Relaxed structures from a DFT study of interstitial Ti at the Lomer edge dislocation in Si (Fd-3m)

They can include metastable forms and reference structures, such as a clean host or a free molecule. Learned potentials proposed many of the starting structures, and made any amorphous part.

The defect in the dipole's cell (Si560Ti, charge +2, net moment 2 μB), relaxed in r2SCAN:
561
Lattice="19.118 -19.3038 -1.9265 19.1181 19.3038 1.9234 0 0 15.3992" pbc="T T T"
Si 21.307 -15.769 0.027
Si 15.913 -11.654 -0.001
Si 19.658 -11.687 0.004
Si 23.486 -11.705 0.001
Si 12.152 -11.56 -0.005
Si 25.463 -10.357 -0.002
Si 10.214 -10.296 -0.003
Si 14.061 -10.277 -0.003
Si 17.797 -10.288 0
Si 21.577 -10.306 -0.001
Si 8.265 -6.468 -0.002
Si 12.107 -6.458 -0.003
Si 15.821 -6.292 -0.002
Si 19.528 -6.176 -0.003
Si 23.393 -6.155 -0.003
Si 27.326 -6.057 -0.004
Si 31.215 -6.097 -0.004
Si 10.182 -5.228 -0.002
Si 6.479 -5.015 -0.002
Si 13.89 -5.009 -0.003
Si 17.575 -4.8 -0.003
Si 21.394 -4.793 -0.003
Si 33.257 -4.814 -0.004
Si 25.282 -4.737 -0.004
Si 29.276 -4.608 -0.004
Si 8.977 -1.235 -0.002
Si 11.365 -1.229 -0.002
Si 34.451 -1.011 -0.004
Si 31.944 -0.888 -0.004
Si 14.978 -0.757 -0.003
Si 5.358 -0.75 -0.001
Si 18.861 -0.701 -0.003
Si 22.748 -0.664 -0.004
Si 1.442 -0.613 -0.001
Si 26.71 -0.556 -0.004
Si 19.323 -17.112 0.076
Si 17.546 -15.662 0.086
Si 18.845 -18.56 1.912
Si 23.434 -13.094 1.936
Si 15.842 -12.959 1.928
Si 10.201 -9.011 1.92
Si 14.052 -8.993 1.921
Si 17.787 -8.956 1.925
Si 29.296 -8.954 1.925
Si 21.56 -8.925 1.926
Si 25.448 -8.93 1.925
Si 8.265 -7.746 1.922
Si 12.124 -7.735 1.921
Si 15.893 -7.602 1.923
Si 19.631 -7.538 1.924
Si 23.478 -7.55 1.924
Si 27.371 -7.493 1.927
Si 10.168 -3.982 1.922
Si 6.551 -3.711 1.922
Si 13.79 -3.707 1.92
Si 17.384 -3.445 1.921
Si 21.214 -3.424 1.921
Si 25.153 -3.344 1.923
Si 29.237 -3.18 1.948
Si 8.477 -2.464 1.923
Si 11.861 -2.469 1.92
Si 4.944 -2.083 1.925
Si 15.394 -2.089 1.922
Si 19.198 -2.044 1.922
Si 23.059 -2.016 1.923
Si 27.045 -1.908 1.928
Si 7.949 1.901 1.924
Si 12.459 1.896 1.923
Si 16.467 2.023 1.922
Si 3.971 2.062 1.944
Si 20.338 2.056 1.921
Si 24.15 2.096 1.919
Si 27.708 2.447 1.893
Si 31.11 2.416 1.907
Si 10.207 3.109 1.922
Si 14.358 3.34 1.923
Si 6.075 3.365 1.926
Si 18.314 3.434 1.922
Si 22.154 3.457 1.921
Si 25.77 3.699 1.907
Si 33.047 3.65 1.864
Si 29.413 3.949 1.901
Si 8.26 7.479 1.924
Si 12.133 7.469 1.923
Si 16.045 7.558 1.923
Si 19.893 7.557 1.922
Si 23.628 7.623 1.92
Si 27.403 7.742 1.918
Si 10.194 8.909 1.923
Si 14.06 8.915 1.923
Si 17.963 8.944 1.922
Si 21.731 8.986 1.921
Si 25.473 9.007 1.92
Si 23.668 13.005 1.922
Si 16.056 13.107 1.923
Si 19.95 13.133 1.922
Si 18.042 14.495 1.923
Si 21.901 14.496 1.922
Ti 18.029 17.707 1.923
Si 17.662 -14.359 1.998
Si 21.441 -14.43 1.956
Si 19.6 -13.015 1.954
Si 33.296 -3.523 2.003
Si 35.251 -2.097 2.012
Si 31.446 -2.032 1.991
Si 34.816 2.175 1.977
Si 19.2 -17.224 3.849
Si 21.227 -15.843 3.847
Si 12.154 -11.575 3.83
Si 10.216 -10.305 3.837
Si 14.05 -10.273 3.848
Si 8.268 -6.472 3.848
Si 12.106 -6.459 3.845
Si 15.82 -6.289 3.846
Si 19.528 -6.173 3.847
Si 23.397 -6.149 3.847
Si 10.182 -5.228 3.846
Si 6.481 -5.017 3.847
Si 13.888 -5.008 3.845
Si 17.574 -4.799 3.846
Si 21.395 -4.791 3.847
Si 25.287 -4.734 3.85
Si 8.995 -1.238 3.848
Si 11.377 -1.236 3.847
Si 5.403 -0.758 3.85
Si 14.979 -0.757 3.847
Si 18.858 -0.701 3.847
Si 22.738 -0.662 3.847
Si 35.877 -0.674 3.847
Si 31.962 -0.568 3.827
Si 26.684 -0.545 3.849
Si 12.844 0.547 3.848
Si 7.542 0.552 3.847
Si 16.792 0.671 3.847
Si 20.673 0.714 3.847
Si 24.552 0.766 3.848
Si 34.121 0.792 3.826
Si 28.152 1.239 3.843
Si 30.533 1.236 3.848
Si 10.202 4.567 3.849
Si 14.23 4.734 3.848
Si 18.131 4.803 3.846
Si 21.955 4.813 3.845
Si 25.648 5.009 3.832
Si 33.08 4.98 3.807
Si 29.361 5.211 3.826
Si 12.166 6.024 3.848
Si 16.125 6.158 3.848
Si 19.997 6.19 3.846
Si 23.712 6.302 3.839
Si 31.286 6.44 3.824
Si 27.434 6.453 3.834
Si 14.046 10.345 3.849
Si 17.953 10.336 3.846
Si 21.72 10.33 3.842
Si 25.46 10.296 3.844
Si 19.861 11.749 3.842
Si 23.61 11.687 3.844
Si 22.05 15.879 3.823
Si 17.408 -15.802 3.85
Si 19.661 -11.674 3.873
Si 23.486 -11.703 3.859
Si 15.896 -11.65 3.852
Si 25.464 -10.357 3.854
Si 17.789 -10.29 3.85
Si 21.58 -10.298 3.86
Si 27.329 -6.058 3.859
Si 31.217 -6.107 3.876
Si 33.27 -4.855 3.921
Si 29.279 -4.615 3.872
Si 1.531 -0.669 3.863
Si 3.61 0.69 3.852
Si 6.185 4.756 3.855
Si 8.246 6.036 3.85
Si 16.026 11.708 3.852
Si 12.108 11.779 3.857
Si 18.145 15.897 3.851
Si 20.227 17.318 3.854
Si 18.845 -18.577 5.772
Si 17.595 -14.451 5.772
Si 21.402 -14.474 5.771
Si 19.549 -13.072 5.771
Si 23.406 -13.12 5.77
Si 15.834 -12.968 5.772
Si 10.209 -9.028 5.771
Si 14.044 -8.988 5.771
Si 17.781 -8.953 5.772
Si 29.297 -8.958 5.782
Si 21.569 -8.906 5.772
Si 25.452 -8.925 5.776
Si 8.272 -7.756 5.771
Si 12.119 -7.732 5.771
Si 15.888 -7.6 5.771
Si 19.629 -7.536 5.772
Si 23.486 -7.539 5.773
Si 27.375 -7.493 5.781
Si 10.189 -3.986 5.772
Si 6.58 -3.718 5.773
Si 13.801 -3.709 5.771
Si 17.39 -3.445 5.771
Si 21.221 -3.422 5.771
Si 33.444 -3.368 5.776
Si 25.169 -3.335 5.772
Si 29.308 -3.12 5.772
Si 8.5 -2.471 5.773
Si 11.876 -2.47 5.772
Si 4.983 -2.093 5.774
Si 15.401 -2.088 5.772
Si 19.203 -2.042 5.772
Si 23.065 -2.012 5.772
Si 35.549 -2.029 5.777
Si 27.066 -1.893 5.773
Si 31.57 -1.903 5.77
Si 7.94 1.899 5.773
Si 12.455 1.895 5.772
Si 3.943 2.04 5.778
Si 16.462 2.023 5.772
Si 20.325 2.057 5.771
Si 24.126 2.101 5.771
Si 34.542 2.12 5.767
Si 27.647 2.478 5.767
Si 31.03 2.473 5.772
Si 10.2 3.107 5.772
Si 14.354 3.338 5.772
Si 6.051 3.352 5.774
Si 18.306 3.435 5.772
Si 22.137 3.46 5.772
Si 25.724 3.723 5.769
Si 32.942 3.732 5.766
Si 29.339 3.988 5.768
Si 8.26 7.478 5.777
Si 12.133 7.468 5.774
Si 16.047 7.558 5.773
Si 19.894 7.558 5.77
Si 23.629 7.621 5.764
Si 27.403 7.735 5.762
Si 10.195 8.908 5.778
Si 14.061 8.914 5.776
Si 17.965 8.945 5.772
Si 21.733 8.986 5.765
Si 25.475 9.004 5.766
Si 23.662 13.014 5.761
Si 16.083 13.095 5.786
Si 19.952 13.132 5.755
Si 18.057 14.504 5.798
Si 21.899 14.516 5.762
Si 19.2 -17.225 7.694
Si 17.408 -15.803 7.693
Si 21.227 -15.843 7.694
Si 19.659 -11.674 7.67
Si 23.482 -11.706 7.684
Si 12.152 -11.573 7.714
Si 15.895 -11.649 7.692
Si 25.46 -10.363 7.69
Si 10.214 -10.303 7.707
Si 14.048 -10.271 7.695
Si 17.787 -10.29 7.694
Si 21.578 -10.299 7.682
Si 8.277 -6.476 7.695
Si 12.112 -6.461 7.698
Si 15.823 -6.29 7.697
Si 19.532 -6.172 7.696
Si 23.404 -6.145 7.697
Si 31.263 -6.059 7.696
Si 27.35 -6.037 7.696
Si 10.189 -5.23 7.698
Si 6.492 -5.024 7.696
Si 13.893 -5.009 7.697
Si 17.578 -4.799 7.696
Si 21.4 -4.79 7.696
Si 33.327 -4.765 7.696
Si 25.297 -4.729 7.697
Si 29.314 -4.58 7.696
Si 9 -1.238 7.697
Si 11.382 -1.237 7.698
Si 5.409 -0.758 7.698
Si 14.98 -0.757 7.697
Si 1.537 -0.689 7.698
Si 18.857 -0.701 7.697
Si 22.735 -0.66 7.697
Si 35.9 -0.658 7.695
Si 26.68 -0.541 7.696
Si 31.973 -0.548 7.696
Si 7.544 0.55 7.697
Si 12.845 0.547 7.697
Si 3.605 0.68 7.698
Si 16.792 0.672 7.697
Si 20.67 0.715 7.697
Si 24.546 0.769 7.697
Si 34.104 0.78 7.695
Si 28.139 1.247 7.696
Si 30.521 1.243 7.696
Si 10.197 4.565 7.697
Si 6.172 4.748 7.697
Si 14.228 4.733 7.697
Si 18.128 4.804 7.697
Si 21.948 4.816 7.696
Si 25.626 5.026 7.697
Si 33.036 5.034 7.696
Si 29.334 5.235 7.697
Si 8.236 6.028 7.697
Si 12.163 6.021 7.697
Si 16.123 6.157 7.697
Si 19.993 6.192 7.696
Si 23.695 6.316 7.697
Si 27.411 6.472 7.698
Si 31.249 6.477 7.696
Si 14.054 10.345 7.702
Si 17.965 10.331 7.7
Si 21.725 10.329 7.688
Si 25.462 10.293 7.691
Si 16.041 11.702 7.711
Si 23.613 11.69 7.688
Si 12.11 11.772 7.719
Si 19.869 11.751 7.69
Si 18.282 15.884 7.71
Si 22.111 15.856 7.697
Si 20.303 17.264 7.699
Si 17.661 -14.359 9.545
Si 18.845 -18.56 9.632
Si 21.44 -14.432 9.587
Si 23.432 -13.097 9.607
Si 15.841 -12.959 9.616
Si 19.599 -13.016 9.588
Si 10.201 -9.01 9.626
Si 14.052 -8.992 9.623
Si 17.787 -8.956 9.619
Si 29.295 -8.959 9.608
Si 21.56 -8.925 9.615
Si 25.447 -8.932 9.613
Si 8.265 -7.744 9.626
Si 12.125 -7.734 9.624
Si 15.893 -7.602 9.622
Si 23.478 -7.551 9.617
Si 19.632 -7.538 9.619
Si 27.371 -7.498 9.61
Si 10.188 -3.985 9.623
Si 6.58 -3.719 9.621
Si 13.801 -3.709 9.623
Si 17.39 -3.445 9.621
Si 21.22 -3.423 9.621
Si 33.444 -3.368 9.615
Si 25.169 -3.335 9.62
Si 29.307 -3.12 9.62
Si 8.499 -2.47 9.621
Si 11.876 -2.47 9.624
Si 4.984 -2.094 9.621
Si 15.401 -2.088 9.622
Si 19.203 -2.043 9.622
Si 23.065 -2.013 9.621
Si 35.549 -2.029 9.613
Si 27.066 -1.893 9.619
Si 31.57 -1.903 9.622
Si 7.94 1.899 9.622
Si 12.455 1.895 9.622
Si 3.943 2.039 9.617
Si 16.462 2.023 9.622
Si 20.325 2.057 9.622
Si 24.126 2.101 9.622
Si 34.542 2.119 9.623
Si 27.647 2.478 9.625
Si 31.03 2.473 9.621
Si 10.2 3.106 9.622
Si 14.354 3.338 9.623
Si 6.051 3.352 9.62
Si 18.306 3.435 9.622
Si 22.137 3.461 9.622
Si 25.723 3.724 9.624
Si 32.942 3.732 9.625
Si 29.339 3.988 9.625
Si 8.255 7.47 9.62
Si 12.134 7.464 9.622
Si 16.05 7.556 9.623
Si 19.899 7.556 9.623
Si 23.626 7.628 9.627
Si 27.398 7.741 9.63
Si 10.189 8.895 9.621
Si 14.064 8.909 9.622
Si 17.971 8.94 9.623
Si 21.729 8.996 9.625
Si 25.47 9.014 9.626
Si 23.68 12.998 9.62
Si 16.106 13.121 9.622
Si 19.975 13.111 9.621
Si 18.104 14.487 9.622
Si 21.924 14.492 9.621
Si 19.322 -17.113 11.467
Si 21.306 -15.771 11.516
Si 17.546 -15.662 11.457
Si 15.913 -11.653 11.545
Si 19.658 -11.687 11.538
Si 23.485 -11.706 11.539
Si 12.152 -11.559 11.549
Si 25.463 -10.358 11.541
Si 10.214 -10.295 11.549
Si 14.061 -10.276 11.548
Si 17.797 -10.288 11.544
Si 21.576 -10.306 11.542
Si 12.108 -6.458 11.549
Si 15.822 -6.291 11.547
Si 19.529 -6.176 11.545
Si 23.395 -6.155 11.543
Si 27.327 -6.06 11.532
Si 31.216 -6.108 11.516
Si 10.184 -5.228 11.549
Si 13.89 -5.008 11.549
Si 33.269 -4.856 11.47
Si 17.576 -4.8 11.546
Si 21.395 -4.793 11.545
Si 25.285 -4.738 11.54
Si 29.278 -4.617 11.519
Si 8.995 -1.238 11.546
Si 11.377 -1.236 11.548
Si 5.403 -0.758 11.546
Si 14.979 -0.757 11.546
Si 1.53 -0.67 11.533
Si 18.858 -0.701 11.547
Si 22.737 -0.662 11.546
Si 35.877 -0.674 11.543
Si 26.684 -0.544 11.544
Si 12.844 0.547 11.547
Si 7.541 0.552 11.548
Si 3.61 0.69 11.544
Si 16.792 0.671 11.547
Si 20.673 0.714 11.546
Si 24.551 0.766 11.545
Si 28.151 1.239 11.548
Si 30.533 1.236 11.545
Si 10.202 4.565 11.547
Si 14.231 4.733 11.548
Si 6.183 4.753 11.54
Si 18.132 4.804 11.548
Si 21.956 4.815 11.549
Si 8.244 6.031 11.546
Si 12.166 6.021 11.547
Si 16.126 6.157 11.548
Si 19.999 6.191 11.549
Si 14.053 10.345 11.543
Si 17.963 10.332 11.545
Si 16.039 11.702 11.534
Si 12.109 11.771 11.525
Si 18.282 15.884 11.534
Si 22.111 15.856 11.546
Si 20.303 17.263 11.544
Si 8.266 -6.466 11.551
Si 6.479 -5.013 11.55
Si 31.962 -0.568 11.565
Si 34.121 0.792 11.564
Si 25.646 5.013 11.559
Si 33.079 4.981 11.583
Si 29.359 5.213 11.565
Si 23.709 6.307 11.553
Si 31.285 6.441 11.567
Si 27.432 6.457 11.556
Si 21.721 10.334 11.556
Si 25.457 10.302 11.553
Si 23.608 11.696 11.555
Si 19.866 11.754 11.555
Si 33.296 -3.524 13.389
Si 29.236 -3.181 13.443
Si 35.25 -2.095 13.379
Si 31.446 -2.033 13.401
Si 34.816 2.175 13.413
Si 18.056 14.505 13.447
Si 18.837 -18.238 13.472
Si 17.653 -14.414 13.471
Si 21.439 -14.438 13.471
Si 23.432 -13.096 13.47
Si 15.864 -12.963 13.472
Si 19.584 -13.038 13.471
Si 10.203 -9.011 13.473
Si 14.054 -8.992 13.472
Si 17.789 -8.958 13.471
Si 29.296 -8.955 13.467
Si 21.562 -8.925 13.47
Si 25.448 -8.931 13.469
Si 8.266 -7.745 13.473
Si 12.126 -7.734 13.473
Si 15.895 -7.603 13.472
Si 23.478 -7.55 13.469
Si 19.632 -7.539 13.471
Si 27.371 -7.494 13.466
Si 10.169 -3.981 13.473
Si 6.55 -3.708 13.475
Si 13.791 -3.707 13.474
Si 17.384 -3.446 13.471
Si 21.214 -3.426 13.471
Si 25.152 -3.347 13.467
Si 8.478 -2.464 13.471
Si 11.862 -2.469 13.476
Si 4.943 -2.081 13.472
Si 15.395 -2.089 13.472
Si 19.198 -2.044 13.471
Si 23.058 -2.017 13.469
Si 27.044 -1.909 13.462
Si 7.948 1.9 13.471
Si 12.459 1.896 13.472
Si 16.468 2.023 13.472
Si 3.97 2.061 13.452
Si 20.338 2.056 13.472
Si 24.15 2.097 13.474
Si 27.708 2.449 13.497
Si 31.11 2.417 13.484
Si 10.207 3.108 13.473
Si 14.358 3.339 13.473
Si 6.074 3.364 13.47
Si 18.314 3.434 13.473
Si 22.154 3.458 13.473
Si 25.769 3.701 13.485
Si 33.047 3.651 13.526
Si 29.413 3.951 13.489
Si 8.26 7.478 13.469
Si 12.134 7.468 13.471
Si 16.047 7.559 13.472
Si 19.894 7.558 13.474
Si 23.628 7.625 13.475
Si 27.402 7.742 13.475
Si 10.195 8.908 13.467
Si 14.061 8.914 13.469
Si 17.964 8.946 13.472
Si 21.731 8.989 13.476
Si 25.473 9.008 13.474
Si 23.66 13.017 13.483
Si 16.082 13.095 13.459
Si 19.951 13.134 13.489
Si 21.897 14.518 13.482
Si 12.842 0.547 15.397
Si 7.523 0.561 15.398
Si 16.793 0.671 15.396
Si 20.68 0.712 15.396
Si 3.588 0.751 15.398
Si 24.569 0.76 15.396
Si 30.696 1.128 15.395
Si 35.491 1.057 15.395
Si 28.252 1.172 15.394
Si 10.203 4.568 15.397
Si 14.231 4.734 15.397
Si 6.186 4.757 15.397
Si 18.132 4.803 15.397
Si 21.955 4.813 15.397
Si 25.643 5.017 15.396
Si 33.074 5.026 15.395
Si 29.36 5.223 15.395
Si 8.248 6.037 15.397
Si 12.167 6.025 15.397
Si 16.125 6.158 15.397
Si 19.997 6.19 15.397
Si 23.707 6.306 15.396
Si 27.43 6.459 15.396
Si 31.274 6.465 15.395
Si 14.046 10.345 15.395
Si 17.953 10.336 15.399
Si 21.72 10.331 15.401
Si 25.46 10.297 15.397
Si 16.025 11.708 15.393
Si 19.861 11.75 15.401
Si 23.61 11.688 15.398
Si 12.108 11.779 15.388
Si 18.144 15.897 15.393
Si 22.05 15.88 15.422
Si 20.226 17.318 15.39
